Relaxed structures: Ti5C3Si2

In Ti5C3Si2, a fraction x of the C atoms was replaced by B. Every composition used one cell of 20 atoms with 6 of these sites, and the atoms and the lattice relaxed.

Ti5C3Si2 (C2/m), relaxed in r2SCAN:
{"group": "C2/m", "cell": {"a": 5.298, "b": 3.06, "c": 15.341, "beta": 96.59}, "sites": [["C", "2d", 0, 0.5, 0.5], ["C", "4i", 0.1388, 0.5, 0.9158], ["Si", "4i", 0.0966, 0, 0.2902], ["Ti", "2a", 0, 0, 0], ["Ti", "4i", 0.1919, 0, 0.5764], ["Ti", "4i", 0.2188, 0.5, 0.1571]]}

Ti5C3Si2 (C2/m), relaxed in PBEsol:
{"group": "C2/m", "cell": {"a": 5.253, "b": 3.033, "c": 15.276, "beta": 96.56}, "sites": [["C", "2d", 0, 0.5, 0.5], ["C", "4i", 0.1389, 0.5, 0.9162], ["Si", "4i", 0.0965, 0, 0.29], ["Ti", "2a", 0, 0, 0], ["Ti", "4i", 0.1919, 0, 0.5763], ["Ti", "4i", 0.2188, 0.5, 0.1568]]}

Ti10BC5Si4 (P2/m), relaxed in PBEsol:
{"group": "P2/m", "cell": {"a": 5.289, "b": 3.05, "c": 15.3, "beta": 96.59}, "sites": [["B", "1f", 0, 0.5, 0.5], ["C", "1g", 0.5, 0, 0.5], ["C", "2m", 0.3612, 0, 0.0834], ["C", "2n", 0.1392, 0.5, 0.9164], ["Si", "2m", 0.0993, 0, 0.2893], ["Si", "2n", 0.4076, 0.5, 0.7115], ["Ti", "1a", 0, 0, 0], ["Ti", "1e", 0.5, 0.5, 0], ["Ti", "2m", 0.1995, 0, 0.5797], ["Ti", "2m", 0.2814, 0, 0.8437], ["Ti", "2n", 0.218, 0.5, 0.1555], ["Ti", "2n", 0.3131, 0.5, 0.423]]}

Ti10B3C3Si4 (P2/m), relaxed in PBEsol:
{"group": "P2/m", "cell": {"a": 5.367, "b": 3.075, "c": 15.381, "beta": 96.74}, "sites": [["B", "1f", 0, 0.5, 0.5], ["B", "2m", 0.3619, 0, 0.0858], ["C", "1g", 0.5, 0, 0.5], ["C", "2n", 0.1377, 0.5, 0.9151], ["Si", "2m", 0.0919, 0, 0.2928], ["Si", "2n", 0.4025, 0.5, 0.71], ["Ti", "1a", 0, 0, 0], ["Ti", "1e", 0.5, 0.5, 0], ["Ti", "2m", 0.2007, 0, 0.5784], ["Ti", "2m", 0.2732, 0, 0.8426], ["Ti", "2n", 0.2103, 0.5, 0.1616], ["Ti", "2n", 0.3131, 0.5, 0.4228]]}

Ti10B5CSi4 (Pm), relaxed in PBEsol:
{"group": "Pm", "cell": {"a": 5.403, "b": 3.1, "c": 15.57, "beta": 96.71}, "sites": [["B", "1a", 0.3614, 0, 0.0868], ["B", "1a", 0.4988, 0, 0.4989], ["B", "1a", 0.6388, 0, 0.9156], ["B", "1b", 0.0007, 0.5, 0.4997], ["B", "1b", 0.1388, 0.5, 0.9161], ["C", "1b", 0.8622, 0.5, 0.0867], ["Si", "1a", 0.0871, 0, 0.2914], ["Si", "1a", 0.9056, 0, 0.7073], ["Si", "1b", 0.404, 0.5, 0.7079], ["Si", "1b", 0.6029, 0.5, 0.29], ["Ti", "1a", 0.1942, 0, 0.5791], ["Ti", "1a", 0.2794, 0, 0.8372], ["Ti", "1a", 0.7251, 0, 0.1584], ["Ti", "1a", 0.8059, 0, 0.4207], ["Ti", "1a", 0.9946, 0, 0.0046], ["Ti", "1b", 0.2114, 0.5, 0.1627], ["Ti", "1b", 0.3058, 0.5, 0.4187], ["Ti", "1b", 0.5082, 0.5, 0.0029], ["Ti", "1b", 0.6933, 0.5, 0.579], ["Ti", "1b", 0.7816, 0.5, 0.8362]]}

Ti5B3Si2 (C2/m), relaxed in r2SCAN:
{"group": "C2/m", "cell": {"a": 5.445, "b": 3.15, "c": 15.774, "beta": 96.6}, "sites": [["B", "2d", 0, 0.5, 0.5], ["B", "4i", 0.1379, 0.5, 0.9138], ["Si", "4i", 0.0985, 0, 0.2937], ["Ti", "2a", 0, 0, 0], ["Ti", "4i", 0.1928, 0, 0.5787], ["Ti", "4i", 0.2219, 0.5, 0.1647]]}

Ti5B3Si2 (C2/m), relaxed in PBEsol:
{"group": "C2/m", "cell": {"a": 5.386, "b": 3.118, "c": 15.703, "beta": 96.55}, "sites": [["B", "2d", 0, 0.5, 0.5], ["B", "4i", 0.138, 0.5, 0.9142], ["Si", "4i", 0.0987, 0, 0.2937], ["Ti", "2a", 0, 0, 0], ["Ti", "4i", 0.1927, 0, 0.579], ["Ti", "4i", 0.2221, 0.5, 0.1652]]}
